Relaxed crystal structures

La2Mo2O7 (Fd-3m), relaxed in r2SCAN:
{"group": "Fd-3m", "origin": 2, "cell": {"a": 10.592}, "sites": [["La", "16d", 0.5, 0.5, 0.5], ["Mo", "16c", 0, 0, 0], ["O", "48f", 0.3282, 0.125, 0.125], ["O", "8b", 0.375, 0.375, 0.375]]}

La3V4O12 (Pm), relaxed in r2SCAN:
{"group": "Pm", "cell": {"a": 5.416, "b": 7.645, "c": 5.44, "beta": 88.24}, "sites": [["La", "1a", 0.02, 0, 0.995], ["La", "1a", 0.5224, 0, 0.4977], ["La", "1b", 0.5152, 0.5, 0.4931], ["V", "2c", 0.0193, 0.2617, 0.4927], ["V", "2c", 0.5144, 0.2615, -0.0019], ["O", "1a", 0.4904, 0, 0.0294], ["O", "1a", 1.0408, 0, 0.4541], ["O", "1b", -0.0012, 0.5, 0.5255], ["O", "1b", 0.5396, 0.5, 0.9675], ["O", "2c", 0.2866, 0.237, 0.7239], ["O", "2c", 0.2573, 0.2746, 0.2393], ["O", "2c", 0.7446, 0.249, 0.2731], ["O", "2c", 0.7776, 0.214, 0.7541]]}

La3V4O12 (P42/mmc), relaxed in r2SCAN:
{"group": "P4_2/mmc", "cell": {"a": 7.603, "c": 7.826}, "sites": [["La", "2f", 0.5, 0.5, 0.25], ["La", "4i", 0, 0.5, 0.2496], ["V", "8q", 0.2389, 0.2415, 0], ["O", "4j", 0.2903, 0, 0], ["O", "4l", 0.2292, 0, 0.5], ["O", "4m", 0.2159, 0.5, 0], ["O", "4k", 0.2815, 0.5, 0.5], ["O", "8n", 0.2605, 0.2605, 0.25]]}

La7V8O24 (P1), relaxed in r2SCAN:
{"group": "P1", "cell": {"a": 7.717, "b": 7.772, "c": 7.774, "alpha": 89.99, "beta": 89.7, "gamma": 89.9}, "sites": [["La", "1a", 0, 0, 0], ["La", "1a", 0.0011, 0.9983, 0.4953], ["La", "1a", 0.4863, 0.4987, 0.0064], ["La", "1a", 0.4982, 0.9984, 0.9958], ["La", "1a", 0.5071, 0.0009, 0.5019], ["La", "1a", 0.9883, 0.499, 0.0051], ["La", "1a", 0.9975, 0.4978, 0.5035], ["V", "1a", 0.2471, 0.2513, 0.745], ["V", "1a", 0.2468, 0.7438, 0.7479], ["V", "1a", 0.2529, 0.2516, 0.259], ["V", "1a", 0.2533, 0.7462, 0.2591], ["V", "1a", 0.7369, 0.2531, 0.2546], ["V", "1a", 0.7371, 0.7437, 0.2547], ["V", "1a", 0.74, 0.2633, 0.7468], ["V", "1a", 0.7397, 0.7419, 0.7468], ["O", "1a", 0.2097, 0.9946, 0.7325], ["O", "1a", 0.2115, 0.7324, 0.4966], ["O", "1a", 0.2137, 0.4986, 0.222], ["O", "1a", 0.2317, 0.2638, 0.504], ["O", "1a", 0.2542, 0.2231, 0.0019], ["O", "1a", 0.2629, 0.7754, 0.007], ["O", "1a", 0.2654, 0.5026, 0.7879], ["O", "1a", 0.2784, 0.9987, 0.2786], ["O", "1a", 0.4941, 0.7885, 0.7414], ["O", "1a", 0.4949, 0.2068, 0.7505], ["O", "1a", 0.4985, 0.7262, 0.2643], ["O", "1a", 0.502, 0.2705, 0.2568], ["O", "1a", 0.7176, 0.9983, 0.2184], ["O", "1a", 0.7219, 0.4925, 0.7236], ["O", "1a", 0.7236, 0.7083, 0.9978], ["O", "1a", 0.7351, 0.2854, 0.0014], ["O", "1a", 0.7593, 0.2072, 0.5025], ["O", "1a", 0.7661, 0.7925, 0.5051], ["O", "1a", 0.7727, 0.0034, 0.789], ["O", "1a", 0.7935, 0.4989, 0.2742], ["O", "1a", 0.9924, 0.2168, 0.2427], ["O", "1a", 0.9921, 0.7176, 0.7682], ["O", "1a", 0.9923, 0.7816, 0.2307], ["O", "1a", 0.9947, 0.281, 0.7603]]}

La4Mo6O19 (I23), relaxed in r2SCAN:
{"group": "I23", "cell": {"a": 9.045}, "sites": [["La", "8c", 0.1582, 0.1582, 0.1582], ["Mo", "12e", 0.1366, 0.5, 0], ["O", "2a", 0, 0, 0], ["O", "12d", 0.3254, 0, 0], ["O", "24f", 0.2889, 0.3353, 0.9705]]}
